Relaxed structures from a DFT study of an adlayer of CH on Co/Si-terminated CoSi2(110)

They can include metastable forms and reference structures, such as a clean host or a free molecule. Learned potentials proposed many of the starting structures, and made any amorphous part.

A slab (15 C, 30 Co, 15 H and 60 Si atoms), relaxed in rev-vdW-DF2 with the first 54 atoms held:
120
Lattice="11.3475 0 0 -3.7825 10.6985 0 0 0 22.5" pbc="T T F"
Co 0 0 6
Si 6.935 0.446 6
Si 9.456 1.337 6
Co 5.043 1.783 6
Si 0.63 2.229 6
Si 3.152 3.12 6
Co -1.261 3.566 6
Si 5.674 4.012 6
Si 8.195 4.904 6
Co 3.783 5.349 6
Si -0.63 5.795 6
Si 1.891 6.687 6
Co -2.522 7.132 6
Si 4.413 7.578 6
Si 6.935 8.47 6
Co 2.522 8.915 6
Si -1.891 9.361 6
Si 0.63 10.253 6
Si 1.261 0.446 7.891
Co 8.195 0.892 7.891
Si 3.783 1.337 7.891
Si 6.304 2.229 7.891
Co 1.891 2.675 7.891
Si 8.826 3.12 7.891
Si 0 4.012 7.891
Co 6.935 4.458 7.891
Si 2.522 4.904 7.891
Si 5.043 5.795 7.891
Co 0.63 6.241 7.891
Si 7.565 6.687 7.891
Si -1.261 7.578 7.891
Co 5.674 8.024 7.891
Si 1.261 8.47 7.891
Si 3.782 9.361 7.891
Co -0.63 9.807 7.891
Si 6.304 10.253 7.891
Co 0 0 9.783
Si 6.935 0.446 9.783
Si 9.456 1.337 9.783
Co 5.043 1.783 9.783
Si 0.63 2.229 9.783
Si 3.152 3.12 9.783
Co -1.261 3.566 9.783
Si 5.674 4.012 9.783
Si 8.195 4.904 9.783
Co 3.783 5.349 9.783
Si -0.63 5.795 9.783
Si 1.891 6.687 9.783
Co -2.522 7.132 9.783
Si 4.413 7.578 9.783
Si 6.935 8.47 9.783
Co 2.522 8.915 9.783
Si -1.891 9.361 9.783
Si 0.63 10.253 9.783
Si 1.369 0.484 11.449
Si 0.1 3.993 11.504
Si 5.097 5.769 11.542
Si 7.455 6.714 11.523
Si 3.79 1.329 11.581
Si 6.238 2.319 11.596
Si 8.832 3.051 11.554
Si -1.164 7.676 11.566
Si 3.794 9.326 11.595
Si 6.248 10.206 11.625
Si 2.644 4.988 11.718
Co 0.592 6.211 11.744
Co 5.651 7.999 11.727
Co 8.098 0.844 11.801
Co 1.999 2.732 11.83
Co 7.044 4.461 11.799
Si 1.345 8.612 11.802
Co -0.604 9.819 12.106
C 0.216 2.786 12.983
Co 9.026 6.299 12.973
C -2.713 10.393 13.08
Co 9.715 2.303 13.501
Co 4.054 5.932 13.495
C -1.301 7.925 13.491
Si 1.847 6.463 13.573
Co 2.914 9.558 13.645
H -1.731 10.291 13.644
Si 6.64 1.375 13.665
Co 4.134 1.801 13.703
Si 5.833 4.64 13.702
Si -0.309 5.102 13.729
Si 8.21 3.98 13.777
H -0.278 7.622 13.781
Si 4.733 7.996 13.796
Co 6.927 9.606 13.762
Si 8.993 0.354 13.868
Si 0.859 1.301 14.023
H 0.423 3.294 13.96
Si 2.614 3.662 14.038
Si 7.31 7.264 14.065
Si 0.519 9.943 14.176
C 2.881 7.697 14.375
C 4.448 3.687 14.462
C 7.967 2.29 14.581
C 9.416 5.09 14.577
C 5.766 6.327 14.603
C 5.483 0.495 14.715
C 1.306 5.035 14.668
C 10.631 0.813 14.791
C 2.379 1.975 14.814
C 4.912 9.518 14.766
Si -1.847 8.698 15.079
C 7.771 8.466 15.365
H 2.865 7.668 15.479
H 4.548 3.684 15.567
H 9.376 5.389 15.635
H 7.996 2.268 15.681
H 5.644 6.256 15.696
C -0.376 9.394 15.675
H 5.645 0.59 15.798
H 1.305 5.107 15.765
H 10.455 0.749 15.875
H 2.62 1.764 15.867
H 4.917 9.508 15.864
H 7.22 8.596 16.299
H -0.165 9.905 16.616

A slab (15 C, 30 Co, 15 H and 60 Si atoms), relaxed in rev-vdW-DF2 with the first 54 atoms held:
120
Lattice="11.3475 0 0 -3.7825 10.6985 0 0 0 22.5" pbc="T T F"
Co 0 0 6
Si 6.935 0.446 6
Si 9.456 1.337 6
Co 5.043 1.783 6
Si 0.63 2.229 6
Si 3.152 3.12 6
Co -1.261 3.566 6
Si 5.674 4.012 6
Si 8.195 4.904 6
Co 3.783 5.349 6
Si -0.63 5.795 6
Si 1.891 6.687 6
Co -2.522 7.132 6
Si 4.413 7.578 6
Si 6.935 8.47 6
Co 2.522 8.915 6
Si -1.891 9.361 6
Si 0.63 10.253 6
Si 1.261 0.446 7.891
Co 8.195 0.892 7.891
Si 3.783 1.337 7.891
Si 6.304 2.229 7.891
Co 1.891 2.675 7.891
Si 8.826 3.12 7.891
Si 0 4.012 7.891
Co 6.935 4.458 7.891
Si 2.522 4.904 7.891
Si 5.043 5.795 7.891
Co 0.63 6.241 7.891
Si 7.565 6.687 7.891
Si -1.261 7.578 7.891
Co 5.674 8.024 7.891
Si 1.261 8.47 7.891
Si 3.782 9.361 7.891
Co -0.63 9.807 7.891
Si 6.304 10.253 7.891
Co 0 0 9.783
Si 6.935 0.446 9.783
Si 9.456 1.337 9.783
Co 5.043 1.783 9.783
Si 0.63 2.229 9.783
Si 3.152 3.12 9.783
Co -1.261 3.566 9.783
Si 5.674 4.012 9.783
Si 8.195 4.904 9.783
Co 3.783 5.349 9.783
Si -0.63 5.795 9.783
Si 1.891 6.687 9.783
Co -2.522 7.132 9.783
Si 4.413 7.578 9.783
Si 6.935 8.47 9.783
Co 2.522 8.915 9.783
Si -1.891 9.361 9.783
Si 0.63 10.253 9.783
Si 1.339 0.401 11.511
Si 0.102 4.084 11.475
Si 1.226 8.44 11.481
Si 3.763 1.262 11.603
Si 8.862 3.1 11.618
Si 5.035 5.756 11.621
Si 7.503 6.701 11.601
Si 3.661 9.401 11.636
Si 6.236 10.227 11.572
Co 8.159 0.882 11.744
Si 6.167 2.296 11.681
Co 1.892 2.585 11.691
Si 2.611 4.924 11.707
Si -1.356 7.394 11.711
Co -0.639 9.634 11.747
Co 0.708 6.243 11.818
Co 5.601 8.01 11.829
Co 6.989 4.451 11.869
C -2.276 10.086 13.049
C 0.464 3.28 13.065
C -0.753 6.083 13.111
Co 8.682 6.526 13.523
Si 6.813 1.174 13.646
Co 4.493 1.888 13.649
Co 9.998 2.685 13.637
Co 3.78 5.819 13.585
Co 1.689 8.67 13.598
Co 7.091 9.683 13.596
H 0.984 4.053 13.659
Si 4.108 8.431 13.72
Si 9.219 0.561 13.81
Si 1.112 1.778 13.845
Si 5.762 4.636 13.804
H -0.44 6.875 13.849
Si 0.332 10.427 13.806
H 1.942 0.037 13.855
Si 8.116 3.901 13.86
Si 6.561 7.486 13.874
Si -1.82 8.574 13.987
Si 1.561 6.285 14.054
C 2.07 10.555 14.448
C 10.987 0.894 14.483
C 8.133 2.135 14.598
Si 3.469 3.801 14.578
Si -0.918 4.839 14.571
C 2.926 7.384 14.649
C 5.243 9.593 14.601
C 5.507 6.232 14.677
C -0.179 8.908 14.728
C 2.664 2.136 14.757
C 8.044 7.975 14.846
C 5.184 3.269 14.912
C 8.686 5.214 15.032
C 0.631 5.387 15.334
H 2.141 10.502 15.548
H 10.963 0.804 15.585
H 8.1 2.169 15.7
H 3.045 7.454 15.742
H 5.332 9.54 15.697
H 2.811 1.714 15.765
H 5.714 2.92 15.804
H 5.4 6.191 15.77
H 0.04 8.708 15.785
H 7.987 7.778 15.925
H 8.247 5.399 16.018
H 1.04 5.175 16.326

A slab (15 C, 30 Co, 15 H and 60 Si atoms), relaxed in rev-vdW-DF2 with the first 54 atoms held:
120
Lattice="11.3475 0 0 -3.7825 10.6985 0 0 0 22.5" pbc="T T F"
Co 0 0 6
Si 6.935 0.446 6
Si 9.456 1.337 6
Co 5.043 1.783 6
Si 0.63 2.229 6
Si 3.152 3.12 6
Co -1.261 3.566 6
Si 5.674 4.012 6
Si 8.195 4.904 6
Co 3.783 5.349 6
Si -0.63 5.795 6
Si 1.891 6.687 6
Co -2.522 7.132 6
Si 4.413 7.578 6
Si 6.935 8.47 6
Co 2.522 8.915 6
Si -1.891 9.361 6
Si 0.63 10.253 6
Si 1.261 0.446 7.891
Co 8.195 0.892 7.891
Si 3.783 1.337 7.891
Si 6.304 2.229 7.891
Co 1.891 2.675 7.891
Si 8.826 3.12 7.891
Si 0 4.012 7.891
Co 6.935 4.458 7.891
Si 2.522 4.904 7.891
Si 5.043 5.795 7.891
Co 0.63 6.241 7.891
Si 7.565 6.687 7.891
Si -1.261 7.578 7.891
Co 5.674 8.024 7.891
Si 1.261 8.47 7.891
Si 3.782 9.361 7.891
Co -0.63 9.807 7.891
Si 6.304 10.253 7.891
Co 0 0 9.783
Si 6.935 0.446 9.783
Si 9.456 1.337 9.783
Co 5.043 1.783 9.783
Si 0.63 2.229 9.783
Si 3.152 3.12 9.783
Co -1.261 3.566 9.783
Si 5.674 4.012 9.783
Si 8.195 4.904 9.783
Co 3.783 5.349 9.783
Si -0.63 5.795 9.783
Si 1.891 6.687 9.783
Co -2.522 7.132 9.783
Si 4.413 7.578 9.783
Si 6.935 8.47 9.783
Co 2.522 8.915 9.783
Si -1.891 9.361 9.783
Si 0.63 10.253 9.783
Si 3.721 1.27 11.544
Si -1.101 7.505 11.508
Si 1.269 8.548 11.495
Si 6.193 10.285 11.531
Si 1.238 0.37 11.608
Si 6.153 2.291 11.64
Co 1.851 2.557 11.63
Si 8.767 3.054 11.588
Si 5.033 5.837 11.58
Si 3.835 9.334 11.558
Co 8.071 0.899 11.721
Si 0.1 4.12 11.695
Si 2.591 4.782 11.711
Si 7.657 6.654 11.749
Co 5.763 8.024 11.698
Co -0.611 9.717 11.784
Co 6.921 4.447 11.892
Co 0.911 6.369 11.895
C -2.103 6.92 12.995
C -2.285 9.995 13.117
H -1.497 6.036 13.249
Co 3.616 5.92 13.506
Co 7.032 9.883 13.524
Co 4.204 1.998 13.599
Si 0.78 2.207 13.612
C -0.2 3.96 13.609
Si 6.447 1.163 13.674
Co 1.207 8.518 13.654
Si 9.058 0.689 13.757
Si 7.874 3.77 13.838
Si 5.601 4.727 13.759
Si 3.487 9.014 13.846
H 1.76 0.052 13.89
H 0.836 4.223 13.955
Co 7.55 6.093 13.997
Si 6.088 7.941 13.993
Si 0.186 10.48 13.966
Si -2.042 8.423 14.136
Si 1.397 6.357 14.21
C 10.865 1.073 14.341
C 2.108 10.227 14.425
Co 9.713 2.782 14.46
C 5.14 9.636 14.548
C 2.35 2.385 14.592
Si 3.251 3.989 14.595
C 5.436 6.355 14.646
C 2.829 7.466 14.614
C 7.778 2.021 14.696
C 4.958 3.374 14.854
C -0.433 8.973 14.901
C 7.717 7.971 14.97
Si -0.839 4.899 15.105
C 8.752 4.633 15.255
H -0.318 0.905 15.428
H 2.122 10.267 15.533
H 2.406 1.866 15.566
H 5.19 9.708 15.65
C 0.513 5.802 15.71
H 5.296 6.254 15.735
H 2.963 7.5 15.712
H 7.553 2.068 15.775
H 5.459 3.022 15.762
H -0.146 8.733 15.934
H 7.565 8.025 16.06
H 8.302 4.474 16.245
H 0.544 6.448 16.591

A slab (30 Co and 60 Si atoms), relaxed in rev-vdW-DF2 with the first 54 atoms held:
90
Lattice="11.3475 0 0 -3.7825 10.6985 0 0 0 22.5" pbc="T T F"
Co 0 0 6
Si 6.935 0.446 6
Si 9.456 1.337 6
Co 5.043 1.783 6
Si 0.63 2.229 6
Si 3.152 3.12 6
Co -1.261 3.566 6
Si 5.674 4.012 6
Si 8.195 4.904 6
Co 3.783 5.349 6
Si -0.63 5.795 6
Si 1.891 6.687 6
Co -2.522 7.132 6
Si 4.413 7.578 6
Si 6.935 8.47 6
Co 2.522 8.915 6
Si -1.891 9.361 6
Si 0.63 10.253 6
Si 1.261 0.446 7.891
Co 8.195 0.892 7.891
Si 3.783 1.337 7.891
Si 6.304 2.229 7.891
Co 1.891 2.675 7.891
Si 8.826 3.12 7.891
Si 0 4.012 7.891
Co 6.935 4.458 7.891
Si 2.522 4.904 7.891
Si 5.043 5.795 7.891
Co 0.63 6.241 7.891
Si 7.565 6.687 7.891
Si -1.261 7.578 7.891
Co 5.674 8.024 7.891
Si 1.261 8.47 7.891
Si 3.782 9.361 7.891
Co -0.63 9.807 7.891
Si 6.304 10.253 7.891
Co 0 0 9.783
Si 6.935 0.446 9.783
Si 9.456 1.337 9.783
Co 5.043 1.783 9.783
Si 0.63 2.229 9.783
Si 3.152 3.12 9.783
Co -1.261 3.566 9.783
Si 5.674 4.012 9.783
Si 8.195 4.904 9.783
Co 3.783 5.349 9.783
Si -0.63 5.795 9.783
Si 1.891 6.687 9.783
Co -2.522 7.132 9.783
Si 4.413 7.578 9.783
Si 6.935 8.47 9.783
Co 2.522 8.915 9.783
Si -1.891 9.361 9.783
Si 0.63 10.253 9.783
Co 8.195 0.892 11.613
Co 6.934 4.458 11.613
Co 5.674 8.024 11.614
Si 1.247 0.441 11.692
Si 3.796 1.342 11.692
Si 6.302 2.229 11.694
Co 1.891 2.675 11.676
Si 8.827 3.12 11.694
Si -0.015 4.008 11.692
Si 2.536 4.907 11.692
Si 5.042 5.795 11.694
Co 0.63 6.241 11.676
Si 7.567 6.686 11.694
Si -1.274 7.575 11.692
Si 1.275 8.473 11.692
Si 3.781 9.361 11.694
Co -0.63 9.807 11.677
Si 6.306 10.253 11.694
Si 0.572 2.211 13.502
Si 3.211 3.139 13.502
Si -0.69 5.777 13.502
Si 1.95 6.705 13.502
Si -1.951 9.342 13.502
Si 0.69 10.271 13.502
Si 6.993 0.468 13.56
Si 9.398 1.316 13.559
Co 5.065 1.79 13.564
Co 10.065 3.559 13.564
Si 5.732 4.033 13.56
Si 8.137 4.881 13.56
Co 3.805 5.357 13.563
Co 8.804 7.125 13.564
Si 4.471 7.6 13.559
Si 6.877 8.448 13.559
Co 2.544 8.923 13.564
Co 7.543 10.692 13.564
